Relaxed point defects in InSbS (C2/m)

Each is one defect in a periodic cell, named by the atoms that it adds and removes. Nearby atoms may have rearranged, and its site needn't be the most stable one. Unless it was free, the lattice is the bulk crystal's, which may come from another functional.

One In vacancy (In15S16Sb16, charge +1), loosely relaxed in r2SCAN+rVV10:
47
Lattice="3.0552 7.9673 -7.2529 3.0552 -7.9673 -7.2529 -9.1798 0 -7.2597" pbc="T T T"
Sb -2.282 0.438 -19.095
S 1.799 0.105 -15.518
In -1.97 -2.066 -15.412
In 4.415 0.107 -15.323
S -4.483 1.737 -15.265
S -4.54 -2.21 -15.161
In -1.91 1.832 -15.192
S -4.535 5.882 -15.069
S -4.489 -6.533 -14.088
In 1.817 -1.912 -13.976
In 1.836 2.11 -13.937
In -4.434 3.8 -13.759
S -1.67 -3.999 -13.709
S -1.751 -0.198 -13.675
In -4.33 -0.183 -13.613
S -1.838 3.756 -13.544
In -4.23 -4.031 -13.417
Sb 0.552 -1.921 -11.482
Sb 0.758 -5.977 -11.447
Sb 0.68 2.08 -11.398
Sb -5.871 4.074 -11.333
Sb 0.922 5.967 -11.344
Sb -5.76 -0.058 -11.181
Sb -5.535 -3.944 -10.971
Sb -3.871 6.059 -10.763
Sb 2.503 -3.863 -10.674
Sb 2.564 -0.001 -10.731
Sb 2.735 3.921 -10.539
Sb -3.526 -5.916 -10.332
Sb -4.213 2.075 -10.183
Sb -3.843 -1.854 -10.128
S -1.271 0.111 -8.353
S -1.388 -3.845 -8.253
S -1.294 4.061 -8.31
In 1.225 -3.843 -8.197
In 1.33 0.083 -8.242
In 1.31 4.079 -8.139
In -5.131 -2.011 -7.582
In -5.052 1.632 -7.467
In -1.176 2.063 -6.753
In -1.223 -1.819 -6.717
S 1.349 -5.796 -6.594
S 1.393 -1.875 -6.629
S 1.406 2.037 -6.61
S 1.343 6.055 -6.54
S -4.2 -0.23 -6.111
Sb -0.37 0.086 -3.292

One In vacancy (In15S16Sb16, charge -1), relaxed in r2SCAN+rVV10:
47
Lattice="3.0552 7.9673 -7.2529 3.0552 -7.9673 -7.2529 -9.1798 0 -7.2597" pbc="T T T"
Sb -1.238 0.002 -19.585
In -1.86 -1.948 -15.462
In -1.864 1.936 -15.458
S -4.442 -1.913 -15.398
S -4.446 1.903 -15.394
S -4.635 -5.866 -15.256
S 1.78 0.007 -15.312
S -4.63 5.859 -15.273
In 4.441 0.007 -15.134
In -4.321 -3.897 -13.793
S -1.722 -3.909 -13.817
S -1.659 -0.008 -13.813
In -4.326 3.895 -13.801
S -1.728 3.901 -13.818
In 1.805 -1.967 -13.721
In -4.242 -0.006 -13.74
In 1.803 1.982 -13.719
Sb -5.517 -3.98 -11.273
Sb 0.501 -2.016 -11.26
Sb -5.601 -0.014 -11.302
Sb 0.497 2.022 -11.259
Sb -5.527 3.985 -11.283
Sb 0.583 -5.991 -11.19
Sb 0.602 6.001 -11.172
Sb -3.41 -5.834 -10.57
Sb -3.411 5.825 -10.577
Sb 2.486 -3.955 -10.454
Sb 2.409 0.003 -10.499
Sb 2.494 3.948 -10.452
Sb -3.72 -1.946 -10.327
Sb -3.741 1.941 -10.338
S -1.358 -3.971 -8.027
In 1.237 -3.993 -7.964
S -1.41 0.004 -8.012
In 1.193 0.008 -7.999
S -1.352 3.989 -8.032
In 1.241 4.004 -7.963
In -5.226 -1.923 -7.946
In -5.231 1.918 -7.947
In -1.261 -1.996 -6.437
S 1.344 -1.974 -6.408
In -1.267 2.011 -6.447
S 1.338 1.988 -6.402
S 1.336 -5.948 -6.334
S 1.337 5.963 -6.334
S -5.028 -0.002 -6.185
Sb -0.502 0.017 -3.163

One In vacancy (In15S16Sb16, charge -3), relaxed in r2SCAN+rVV10:
47
Lattice="3.0552 7.9673 -7.2529 3.0552 -7.9673 -7.2529 -9.1798 0 -7.2597" pbc="T T T"
Sb -2.591 0.011 -18.546
S -4.547 -5.883 -15.43
S 1.847 0.005 -15.363
S -4.541 5.852 -15.449
In -1.803 -2.078 -15.296
S -4.417 -1.98 -15.287
S -4.405 1.964 -15.294
In -1.788 2.063 -15.289
In 4.522 0.008 -15.147
In -4.356 -4.059 -13.772
In 1.812 -1.982 -13.797
In 1.802 1.994 -13.795
In -4.349 4.038 -13.779
In -4.205 -0.005 -13.725
S -1.638 -0.013 -13.735
S -1.77 -4.067 -13.63
S -1.764 4.058 -13.623
Sb -5.59 -3.981 -11.265
Sb 0.578 -2.006 -11.296
Sb -5.539 0.002 -11.281
Sb 0.572 2.005 -11.293
Sb -5.583 3.992 -11.273
Sb 0.654 -5.989 -11.226
Sb 0.641 5.999 -11.226
Sb -3.719 -6.054 -10.609
Sb 2.531 0.001 -10.564
Sb -3.72 6.066 -10.607
Sb 2.561 -3.955 -10.472
Sb 2.555 3.964 -10.489
Sb -3.717 -2.021 -10.398
Sb -3.719 2.026 -10.398
S -1.281 0.01 -8.16
S -1.348 -3.947 -8.092
In 1.303 0.002 -8.062
S -1.346 3.965 -8.102
In 1.252 -3.957 -8.01
In 1.256 3.973 -8.026
In -5.12 -1.869 -7.934
In -5.121 1.861 -7.937
In -1.292 -1.932 -6.529
In -1.276 1.956 -6.531
S 1.355 1.977 -6.461
S 1.336 -5.916 -6.391
S 1.342 -1.958 -6.446
S -4.518 -0.004 -6.421
S 1.349 5.927 -6.402
Sb -0.448 -0.001 -3.193

One In vacancy (In15S16Sb16, charge -2, atomic moments summing to 0.5 μB), relaxed in r2SCAN+rVV10:
47
Lattice="3.0552 7.9673 -7.2529 3.0552 -7.9673 -7.2529 -9.1798 0 -7.2597" pbc="T T T"
Sb -2.432 0.004 -18.636
S -4.537 5.905 -15.355
S -4.543 -5.916 -15.34
In -1.862 -2.022 -15.348
S -4.441 -1.948 -15.34
S 1.807 0.003 -15.33
S -4.439 1.944 -15.337
In -1.862 2.02 -15.346
In 4.468 0.008 -15.178
In -4.334 -4.014 -13.796
In 1.834 -1.985 -13.754
S -1.661 -0.002 -13.78
In 1.825 1.989 -13.753
In -4.331 4.012 -13.799
S -1.729 -3.978 -13.732
In -4.247 -0.003 -13.725
S -1.727 3.977 -13.73
Sb -5.562 -3.95 -11.284
Sb 0.578 -2.007 -11.269
Sb -5.564 -0.001 -11.276
Sb 0.573 2.002 -11.268
Sb -5.561 3.959 -11.289
Sb 0.609 -5.977 -11.245
Sb 0.609 5.981 -11.238
Sb -3.64 -5.972 -10.578
Sb -3.639 5.977 -10.579
Sb 2.54 -3.98 -10.478
Sb 2.512 0 -10.529
Sb 2.538 3.974 -10.487
Sb -3.702 -1.982 -10.388
Sb -3.708 1.986 -10.39
S -1.346 -3.976 -8.076
S -1.294 0.004 -8.13
S -1.34 3.986 -8.083
In 1.252 -3.978 -8.005
In 1.281 0.001 -8.031
In 1.26 3.987 -8.011
In -5.111 -1.848 -7.929
In -5.114 1.848 -7.929
In -1.281 -1.957 -6.517
In -1.272 1.971 -6.521
S 1.354 -5.939 -6.384
S 1.345 -1.978 -6.435
S -4.56 0 -6.37
S 1.35 1.986 -6.441
S 1.363 5.949 -6.391
Sb -0.505 0.003 -3.22

One Sb vacancy (In16S16Sb15, charge +1), relaxed in r2SCAN+rVV10:
47
Lattice="3.0552 7.9673 -7.2529 3.0552 -7.9673 -7.2529 -9.1798 0 -7.2597" pbc="T T T"
S -4.46 -1.994 -15.368
In -1.883 -1.923 -15.42
In -1.897 1.908 -15.448
S -4.469 1.993 -15.384
S 1.669 -0.001 -15.302
In 4.273 0.002 -15.276
S -4.444 -6.099 -15.054
S -4.44 6.126 -15.04
S -1.672 3.88 -13.869
S -1.668 -3.894 -13.833
In -4.307 0.004 -13.774
S -1.709 0.003 -13.789
In -4.254 3.93 -13.753
In -4.255 -3.929 -13.73
In 1.8 -1.983 -13.717
In 1.8 1.988 -13.72
Sb 0.512 -5.937 -11.297
Sb -5.513 -4.125 -11.259
Sb -5.554 0 -11.284
Sb -5.513 4.12 -11.283
Sb 0.518 5.945 -11.291
Sb 0.562 -1.998 -11.227
Sb 0.557 1.996 -11.231
Sb -3.603 -6.384 -10.689
Sb -3.592 6.309 -10.67
Sb 2.486 -4.019 -10.502
Sb -3.619 -2.046 -10.474
Sb 2.497 0 -10.499
Sb -3.618 2.056 -10.478
Sb 2.478 4.012 -10.493
S -1.399 -4.025 -8.107
S -1.378 0 -8.101
S -1.401 4.029 -8.103
In 1.204 -4.021 -8.03
In -4.918 -1.956 -8.02
In 1.216 0.005 -8.024
In -4.921 1.97 -8.02
In 1.201 4.02 -8.018
In -1.27 -2.013 -6.529
S 1.322 -2.013 -6.462
In -1.278 2.012 -6.532
S 1.341 -5.991 -6.424
S -4.577 0.006 -6.416
S 1.312 2.012 -6.445
S 1.339 5.996 -6.419
In -7.129 0.017 -6.085
Sb -0.642 0.005 -3.289

One Sb vacancy (In16S16Sb15, charge -1), loosely relaxed in r2SCAN+rVV10:
47
Lattice="3.0552 7.9673 -7.2529 3.0552 -7.9673 -7.2529 -9.1798 0 -7.2597" pbc="T T T"
In -0.925 -0.006 -19.978
In -1.876 -1.932 -15.624
In -1.907 1.922 -15.623
S -4.474 -1.992 -15.48
S -4.498 1.965 -15.466
S 1.714 0.005 -15.325
In 4.341 0.011 -15.214
S -4.46 -6.206 -14.875
S -4.465 6.224 -14.873
S -1.698 -0.005 -13.952
S -1.688 -3.866 -13.925
S -1.721 3.858 -13.928
In -4.266 -3.921 -13.816
In -4.269 -0.017 -13.847
In -4.293 3.921 -13.827
In 1.795 -1.985 -13.746
In 1.789 1.99 -13.741
Sb -5.581 -3.931 -11.36
Sb -5.585 -0.029 -11.372
Sb -5.631 3.947 -11.385
Sb 0.533 -5.957 -11.266
Sb 0.555 -2.006 -11.25
Sb 0.56 2.016 -11.238
Sb 0.567 5.966 -11.241
Sb -3.56 -5.838 -10.756
Sb -3.553 5.795 -10.772
Sb 2.488 -4.007 -10.47
Sb -3.702 -1.968 -10.463
Sb 2.488 -0.002 -10.515
Sb -3.752 1.979 -10.498
Sb 2.512 4.005 -10.464
S -1.359 -3.982 -8.067
S -1.344 0.001 -8.09
S -1.34 3.99 -8.076
In 1.23 -4.006 -7.982
In -5.011 -1.901 -7.981
In 1.24 -0.001 -8.024
In -5.012 1.9 -7.99
In 1.243 4.007 -7.979
In -1.258 -1.986 -6.493
In -1.259 1.993 -6.501
S 1.331 -5.974 -6.369
S 1.344 -1.985 -6.437
S -4.524 0.003 -6.355
S 1.342 1.982 -6.432
S 1.337 5.989 -6.381
Sb -0.582 0.024 -3.231

One Sb vacancy (In16S16Sb15, charge -3), loosely relaxed in r2SCAN+rVV10:
47
Lattice="3.0552 7.9673 -7.2529 3.0552 -7.9673 -7.2529 -9.1798 0 -7.2597" pbc="T T T"
In -1.303 0.01 -19.679
S -4.533 5.748 -15.677
S -4.547 -5.728 -15.643
S -4.455 -1.893 -15.557
In -1.841 -1.919 -15.603
S -4.453 1.907 -15.551
In -1.843 1.942 -15.597
S 1.539 -0.014 -15.407
In 5.962 0.012 -14.569
In -4.332 -3.891 -13.977
S -1.744 -3.907 -13.951
In -4.335 3.925 -13.994
S -1.749 3.935 -13.953
In -4.291 0.006 -13.894
S -1.728 0.009 -13.929
In 1.89 -1.863 -13.807
In 1.871 1.835 -13.804
Sb -5.558 -3.952 -11.467
Sb -5.582 3.975 -11.492
Sb 0.498 -2.02 -11.351
Sb -5.599 -0.016 -11.436
Sb 0.491 2.007 -11.343
Sb 0.626 -6.074 -10.976
Sb 0.644 6.062 -10.95
Sb -3.513 5.803 -10.753
Sb -3.499 -5.802 -10.742
Sb -3.698 -1.959 -10.567
Sb -3.738 1.973 -10.578
Sb 2.344 -0.007 -10.472
Sb 2.44 -3.911 -10.403
Sb 2.454 3.883 -10.411
In -5.111 -1.905 -8.136
In -5.122 1.932 -8.131
In 1.095 -0.012 -7.973
In 1.184 -3.981 -7.902
S -1.399 -3.941 -7.922
S -1.479 -0.011 -7.879
S -1.369 3.922 -7.935
In 1.208 3.954 -7.906
S -4.985 0.011 -6.481
S 1.316 -1.952 -6.357
S 1.347 -5.919 -6.318
In -1.293 -2.003 -6.268
S 1.319 1.924 -6.35
In -1.288 1.99 -6.281
S 1.37 5.904 -6.335
Sb -0.398 0.002 -2.976

One Sb vacancy (In16S16Sb15, charge -2, atomic moments summing to 0.5 μB), loosely relaxed in r2SCAN+rVV10:
47
Lattice="3.0552 7.9673 -7.2529 3.0552 -7.9673 -7.2529 -9.1798 0 -7.2597" pbc="T T T"
In -1.238 0.003 -20.061
In -1.842 -1.944 -15.585
In -1.855 1.928 -15.578
S -4.45 -1.966 -15.454
S -4.46 1.935 -15.445
S 1.751 0.012 -15.31
In 4.385 0.013 -15.176
S -4.497 6.047 -15.152
S -4.49 -6.062 -15.134
S -1.692 -3.904 -13.897
S -1.666 -0.011 -13.899
S -1.71 3.887 -13.893
In -4.275 -3.94 -13.836
In -4.24 -0.019 -13.817
In -4.29 3.928 -13.847
In 1.801 -1.982 -13.737
In 1.799 1.998 -13.728
Sb -5.562 -0.024 -11.358
Sb -5.554 3.973 -11.366
Sb -5.528 -3.98 -11.348
Sb 0.523 -1.989 -11.257
Sb 0.529 -5.98 -11.245
Sb 0.554 2.022 -11.234
Sb 0.571 5.987 -11.209
Sb -3.523 -5.906 -10.712
Sb -3.525 5.874 -10.728
Sb 2.462 -3.986 -10.475
Sb -3.687 -1.99 -10.479
Sb 2.475 -0.005 -10.506
Sb -3.711 1.984 -10.505
Sb 2.514 4.001 -10.452
S -1.346 0.002 -8.072
S -1.334 3.986 -8.057
S -1.35 -3.968 -8.042
In 1.24 -3.989 -7.968
In -5.039 -1.913 -8.02
In 1.24 -0.002 -8.009
In -5.033 1.901 -8.03
In 1.252 4.002 -7.965
In -1.266 -1.975 -6.466
In -1.267 1.991 -6.483
S 1.343 -5.956 -6.354
S 1.347 -1.977 -6.415
S -4.673 -0.002 -6.394
S 1.342 1.979 -6.42
S 1.342 5.979 -6.359
Sb -0.554 0.031 -3.202

One S vacancy (In16S15Sb16, charge -4), loosely relaxed in r2SCAN+rVV10:
47
Lattice="3.0552 7.9673 -7.2529 3.0552 -7.9673 -7.2529 -9.1798 0 -7.2597" pbc="T T T"
Sb -2.37 -0.013 -18.896
S -4.846 -5.874 -15.691
In -1.859 -2.023 -15.37
S -4.44 -1.881 -15.423
In -1.896 1.965 -15.429
S 1.714 0.017 -15.266
S -4.483 2.024 -15.34
In 4.333 0.022 -15.179
In -4.396 -4.064 -14.056
S -1.852 -3.974 -13.803
S -1.689 -0.007 -13.817
In 1.787 -1.983 -13.669
In -4.281 0.02 -13.715
In 1.749 1.995 -13.673
S -1.625 3.727 -13.685
In -4.157 4.034 -13.743
Sb -5.626 -3.981 -11.508
Sb -5.537 3.905 -11.297
Sb 0.552 -1.967 -11.176
Sb -5.53 -0.021 -11.227
Sb 0.56 6.036 -11.193
Sb 0.62 1.966 -11.127
Sb 0.74 -5.932 -11.02
Sb -3.692 -5.928 -10.661
Sb -3.655 -2.125 -10.709
Sb -3.638 5.967 -10.611
Sb 2.562 -0.027 -10.403
Sb -3.675 1.948 -10.351
Sb 2.472 4.049 -10.385
Sb 2.547 -3.89 -10.256
S -1.147 -0.124 -8.486
S -1.416 4.113 -8.096
S -1.391 -4.029 -8.026
S -7.079 -1.941 -8.047
In -4.413 -1.939 -7.867
In 1.282 -0.025 -7.897
In 1.128 3.955 -7.926
In 1.178 -3.881 -7.819
In -4.393 1.515 -7.504
In -6.916 0.336 -6.809
In -1.688 -1.833 -6.675
In -1.718 1.893 -6.662
S 1.059 1.977 -6.377
S 1.272 -5.964 -6.324
S 1.336 5.946 -6.341
S 1.112 -1.91 -6.228
Sb -0.48 -0.059 -3.127

One S vacancy (In16S15Sb16, charge -3, atomic moments summing to 0.5 μB), loosely relaxed in r2SCAN+rVV10:
47
Lattice="3.0552 7.9673 -7.2529 3.0552 -7.9673 -7.2529 -9.1798 0 -7.2597" pbc="T T T"
Sb -2.31 -0.02 -18.866
S -4.634 -5.924 -15.641
In -1.884 -2.027 -15.367
S -4.468 -1.913 -15.391
In -1.891 1.948 -15.402
S 1.696 0.026 -15.268
S -4.482 2.003 -15.336
In 4.308 0.035 -15.196
In -4.388 -4.075 -13.995
S -1.693 -0.03 -13.805
In -4.166 4.023 -13.764
S -1.827 -3.938 -13.744
In 1.782 -1.96 -13.671
In -4.28 0.009 -13.704
In 1.755 2.01 -13.673
S -1.642 3.707 -13.655
Sb -5.623 -3.99 -11.466
Sb -5.535 3.922 -11.316
Sb 0.55 -1.943 -11.176
Sb -5.514 -0.018 -11.209
Sb 0.561 5.993 -11.172
Sb 0.622 -5.978 -11.106
Sb 0.61 1.979 -11.134
Sb -3.638 -2.12 -10.697
Sb -3.666 -5.917 -10.618
Sb -3.613 5.939 -10.576
Sb 2.48 -3.942 -10.361
Sb 2.553 -0.006 -10.389
Sb -3.637 1.978 -10.41
Sb 2.49 4.026 -10.378
S -1.223 -0.003 -8.399
S -1.399 -4.037 -8.057
S -7.088 -1.961 -8.081
S -1.41 4.114 -8.086
In 1.168 -3.909 -7.876
In -4.406 -1.982 -7.861
In 1.252 0.008 -7.901
In 1.151 3.973 -7.922
In -4.508 1.654 -7.622
In -6.869 0.23 -6.752
In -1.711 -1.862 -6.663
In -1.625 1.934 -6.663
S 1.33 5.983 -6.359
S 1.289 -5.954 -6.343
S 1.084 -1.933 -6.304
S 1.086 2.001 -6.345
Sb -0.523 -0.035 -3.166

One interstitial In atom (In17S16Sb16, charge +1), relaxed in r2SCAN+rVV10:
49
Lattice="3.0552 7.9673 -7.2529 3.0552 -7.9673 -7.2529 -9.1798 0 -7.2597" pbc="T T T"
Sb -2.51 0.075 -18.48
S -4.468 -1.972 -15.362
S 1.659 -0.055 -15.367
S -4.397 2.004 -15.382
S -4.431 -5.954 -15.343
In -1.854 -1.989 -15.334
In 4.237 -0.041 -15.269
In -1.793 1.997 -15.295
S -4.426 6 -15.233
In -4.317 -3.947 -13.785
In -4.28 0.018 -13.8
In 1.763 1.944 -13.789
S -1.74 -3.929 -13.688
In 1.775 -1.997 -13.725
S -1.7 -0.017 -13.739
In -4.303 3.923 -13.723
S -1.716 3.971 -13.68
Sb 0.415 1.83 -11.354
Sb 0.359 -5.943 -11.322
Sb -5.636 3.964 -11.283
Sb 0.415 5.972 -11.344
Sb -5.423 -4.04 -11.241
Sb 0.549 -1.983 -11.233
Sb -5.36 0.086 -11.238
Sb 2.423 -4.062 -10.578
Sb 2.249 3.904 -10.559
Sb -3.687 5.966 -10.575
Sb -3.499 -6.011 -10.484
Sb 2.497 0.015 -10.524
Sb -3.544 -1.995 -10.45
Sb -3.543 2.171 -10.441
In 1.174 -4.072 -8.105
S -1.415 -4.029 -8.116
S -1.425 0.006 -8.123
In 1.163 0.057 -8.086
S -1.426 3.998 -8.069
In -4.878 -1.98 -7.986
In -4.9 2.038 -8.011
In 1.153 3.962 -8.001
In -1.315 -2.011 -6.564
S 1.291 -2.017 -6.576
S 1.296 -5.999 -6.457
In -1.345 1.983 -6.511
S -4.775 0.039 -6.436
In -7.362 0.081 -6.444
S 1.258 1.972 -6.421
S 1.336 5.954 -6.439
In 1.499 -1.976 -3.656
Sb -0.767 0.062 -3.308

One interstitial In atom (In17S16Sb16, charge +3), relaxed in r2SCAN+rVV10:
49
Lattice="3.0552 7.9673 -7.2529 3.0552 -7.9673 -7.2529 -9.1798 0 -7.2597" pbc="T T T"
Sb -2.48 0.134 -18.526
S 1.689 0.026 -15.353
S -4.407 1.949 -15.369
S -4.418 -5.966 -15.348
S -4.415 -2.025 -15.346
In -1.818 1.934 -15.279
S -4.422 6.02 -15.342
In -1.842 -2.043 -15.198
In 4.287 0.035 -15.248
In -4.285 -0.036 -13.778
In 1.84 2.04 -13.827
In -4.378 3.976 -13.836
In -4.342 -3.993 -13.737
In 1.818 -1.929 -13.749
S -1.687 -0.024 -13.678
S -1.778 3.979 -13.661
S -1.716 -3.987 -13.606
Sb -5.837 3.98 -11.432
Sb 0.528 -5.934 -11.3
Sb 0.476 -2.023 -11.307
Sb -5.535 -0.111 -11.294
Sb -5.55 -4.017 -11.231
Sb 0.843 2.1 -11.231
Sb 0.84 5.858 -11.241
In -1.527 3.984 -10.885
Sb -3.537 -5.945 -10.469
Sb 2.49 -3.951 -10.547
Sb -3.588 -2.035 -10.475
Sb 2.475 -0.137 -10.507
Sb -3.896 2.107 -10.53
Sb -3.899 5.869 -10.541
Sb 2.781 3.985 -10.338
S -1.344 -3.982 -8.166
S -1.381 -0.022 -8.111
S -1.28 3.989 -8.111
In 1.281 -3.972 -8.041
In -4.894 -1.934 -8.017
In 1.225 -0.038 -8.026
In -4.902 2.031 -7.936
In 1.32 3.989 -7.938
In -1.214 -2.032 -6.584
In -7.337 0.035 -6.495
In -1.222 1.931 -6.506
S 1.358 -5.941 -6.431
S 1.359 -2.003 -6.426
S -4.733 0.02 -6.411
S 1.361 1.945 -6.431
S 1.35 6.016 -6.404
Sb -0.58 0.111 -3.23

One interstitial In atom (In17S16Sb16, charge -1), relaxed in r2SCAN+rVV10:
49
Lattice="3.0552 7.9673 -7.2529 3.0552 -7.9673 -7.2529 -9.1798 0 -7.2597" pbc="T T T"
Sb -2.299 -0.023 -18.45
S -4.343 -2.143 -15.512
In 4.21 -0.048 -15.464
S 1.619 -0.003 -15.437
S -4.396 2.257 -15.381
S -4.407 -5.941 -15.318
S -4.378 6.089 -15.32
In -1.825 -1.934 -15.202
In -1.86 2.038 -15.188
In -4.802 -0.008 -13.976
In 1.778 -2.028 -13.884
In 1.742 2.013 -13.867
In -4.291 -3.935 -13.764
S -2.022 0.047 -13.661
In -4.288 4.138 -13.691
S -1.704 -3.941 -13.619
S -1.693 4.072 -13.645
Sb 0.536 -5.911 -11.355
Sb 0.457 -2.064 -11.445
Sb 0.416 2.027 -11.396
Sb 0.395 6.029 -11.411
Sb -5.355 -3.847 -11.183
Sb -5.573 0.01 -11.175
Sb -5.533 4.11 -11.206
In 4.564 1.987 -11.038
Sb 2.48 -3.933 -10.594
Sb 2.239 0.005 -10.601
Sb 2.305 4.072 -10.601
Sb -3.657 2.017 -10.549
Sb -3.529 -5.909 -10.379
Sb -3.46 -1.76 -10.425
Sb -3.473 5.956 -10.383
S -1.42 -3.944 -8.206
S -1.338 3.941 -8.222
In 1.178 -3.898 -8.131
S -1.025 0.021 -8.089
In -4.837 -1.915 -8.012
In -4.838 2.088 -8.028
In 1.256 3.978 -8.013
In 1.715 -0.01 -7.686
S 1.293 -6.011 -6.67
In -1.252 -1.974 -6.58
In -1.199 2.006 -6.561
In -7.288 0.082 -6.485
S 1.309 6.052 -6.531
S -4.708 0.091 -6.431
S 1.249 -2.258 -6.246
S 1.311 2.258 -6.216
Sb -0.637 -0.012 -3.415

One interstitial In atom (In17S16Sb16, charge -3), loosely relaxed in r2SCAN+rVV10:
49
Lattice="3.0552 7.9673 -7.2529 3.0552 -7.9673 -7.2529 -9.1798 0 -7.2597" pbc="T T T"
Sb -2.463 0.116 -18.485
S -4.373 1.838 -15.524
S -4.366 -5.869 -15.358
S -4.243 -1.963 -15.447
In -1.666 -1.887 -15.284
In 4.154 -0.213 -15.313
S 1.525 -0.008 -15.323
In -1.848 2.038 -15.217
In -4.837 3.984 -14
In -4.244 -3.875 -13.812
In 1.771 -2.022 -13.76
In -4.337 -0.011 -13.82
In 1.721 2.007 -13.806
S -1.641 -3.918 -13.702
S -2.064 4.021 -13.679
S -1.751 0.052 -13.612
S 4.269 -1.784 -13.335
Sb 0.36 -6.082 -11.433
Sb 0.438 1.972 -11.354
Sb -5.39 -4.016 -11.265
Sb 0.465 -1.959 -11.304
Sb -5.436 0.064 -11.227
Sb -5.586 3.989 -11.169
Sb 2.303 -4.086 -10.698
Sb 2.421 0.027 -10.592
Sb -3.636 5.976 -10.605
Sb -3.51 2.169 -10.469
Sb 2.311 3.928 -10.47
Sb 0.334 5.965 -10.512
Sb -3.471 -5.991 -10.387
Sb -3.566 -1.951 -10.401
S -1.401 -0.013 -8.304
In 1.049 -4.136 -8.232
S -7.501 -1.758 -8.21
S -1.465 -3.977 -8.094
In 1.125 -0.031 -8.133
In -4.96 -1.981 -7.977
In -4.818 2.03 -8.012
S -1.051 3.941 -8.013
In 1.624 3.932 -7.575
S 1.809 -2.148 -6.921
S 1.248 -6.011 -6.566
In -1.314 1.851 -6.613
In -7.402 0.114 -6.516
S -4.793 0.02 -6.415
S 1.219 1.621 -6.237
In -1.416 -1.924 -6.144
In 1.365 -2.063 -4.272
Sb -0.683 0.06 -3.335

One interstitial In atom (In17S16Sb16, charge +2, atomic moments summing to 0.6 μB), relaxed in r2SCAN+rVV10:
49
Lattice="3.0552 7.9673 -7.2529 3.0552 -7.9673 -7.2529 -9.1798 0 -7.2597" pbc="T T T"
Sb -2.552 0.026 -18.511
S -4.451 -1.977 -15.4
S 1.659 -0.044 -15.368
S -4.436 1.994 -15.377
S -4.456 -5.948 -15.348
In -1.83 -1.983 -15.314
In -1.83 1.985 -15.287
S -4.403 5.997 -15.304
In 4.237 -0.049 -15.244
In -4.316 -3.932 -13.812
In -4.294 -0.008 -13.827
In 1.785 1.944 -13.79
S -1.738 -3.94 -13.688
In 1.754 -2.003 -13.746
S -1.718 -0.009 -13.711
In -4.314 3.933 -13.744
S -1.73 3.961 -13.683
Sb 0.314 5.968 -11.396
Sb 0.432 -5.889 -11.319
Sb 0.48 1.856 -11.335
Sb -5.629 4.001 -11.291
Sb -5.357 -3.95 -11.235
Sb 0.53 -2.002 -11.25
Sb -5.332 -0.03 -11.244
Sb 2.208 4.01 -10.552
Sb -3.667 5.982 -10.561
Sb -3.573 -6.06 -10.491
Sb 2.469 -4.012 -10.546
Sb 2.491 -0.02 -10.518
Sb -3.616 2.133 -10.466
Sb -3.447 -1.993 -10.399
In 1.189 -4.061 -8.081
S -1.399 -4.036 -8.122
S -1.405 0.018 -8.115
In 1.18 0.045 -8.063
S -1.411 3.991 -8.097
In -4.853 -1.977 -7.966
In -4.921 2.038 -8.011
In 1.167 3.989 -7.971
In -1.337 -2.012 -6.58
S 1.322 -6.002 -6.453
S 1.267 -2.016 -6.499
In -7.379 0.074 -6.471
In -1.301 2 -6.519
S -4.791 0.049 -6.427
S 1.304 1.982 -6.428
S 1.32 5.963 -6.402
In 1.494 -1.984 -3.646
Sb -0.84 -0.03 -3.318

One interstitial Sb atom (In16S16Sb17, charge +1), relaxed in r2SCAN+rVV10:
49
Lattice="3.0552 7.9673 -7.2529 3.0552 -7.9673 -7.2529 -9.1798 0 -7.2597" pbc="T T T"
Sb -2.864 0.285 -18.555
S 1.667 0.01 -15.407
In 4.244 0.053 -15.365
S -4.46 -5.881 -15.253
S -4.404 -2.014 -15.254
In -1.828 -1.984 -15.258
S -4.443 6.052 -15.324
In -1.853 1.928 -15.233
S -4.437 1.954 -15.215
In 1.85 -1.929 -13.798
In 1.821 1.978 -13.769
In -4.428 4.04 -13.754
In -4.246 -0.049 -13.66
In -4.293 -3.933 -13.618
S -1.661 -3.925 -13.611
S -1.671 -0.012 -13.624
S -1.814 3.998 -13.635
Sb 0.434 -6.052 -11.438
Sb 0.65 -1.971 -11.297
Sb -5.794 4.215 -11.313
Sb 0.892 5.803 -11.292
Sb -5.539 -0.122 -11.214
Sb 0.795 1.748 -11.178
Sb -5.493 -3.848 -11.12
Sb -1.534 3.978 -10.882
Sb 2.438 -4.12 -10.656
Sb -3.852 6.217 -10.596
Sb -3.707 -6 -10.481
Sb 2.858 -0.285 -10.475
Sb -3.961 2.17 -10.482
Sb 2.731 3.759 -10.464
Sb -3.485 -1.92 -10.336
S -1.402 -4.042 -8.157
In 1.228 -4.034 -8.159
S -1.262 -0.058 -8.199
In 1.382 -0.077 -8.099
S -1.243 3.967 -8.141
In 1.375 3.93 -8.022
In -4.926 -1.876 -7.943
In -4.951 2.05 -7.884
In -1.163 -2.049 -6.634
In -1.179 1.873 -6.577
S 1.377 6.014 -6.56
S 1.343 -5.95 -6.52
S 1.399 -2.09 -6.518
S 1.392 1.914 -6.456
In -7.495 0.07 -6.423
S -4.85 0.059 -6.323
Sb -0.566 0.116 -3.305
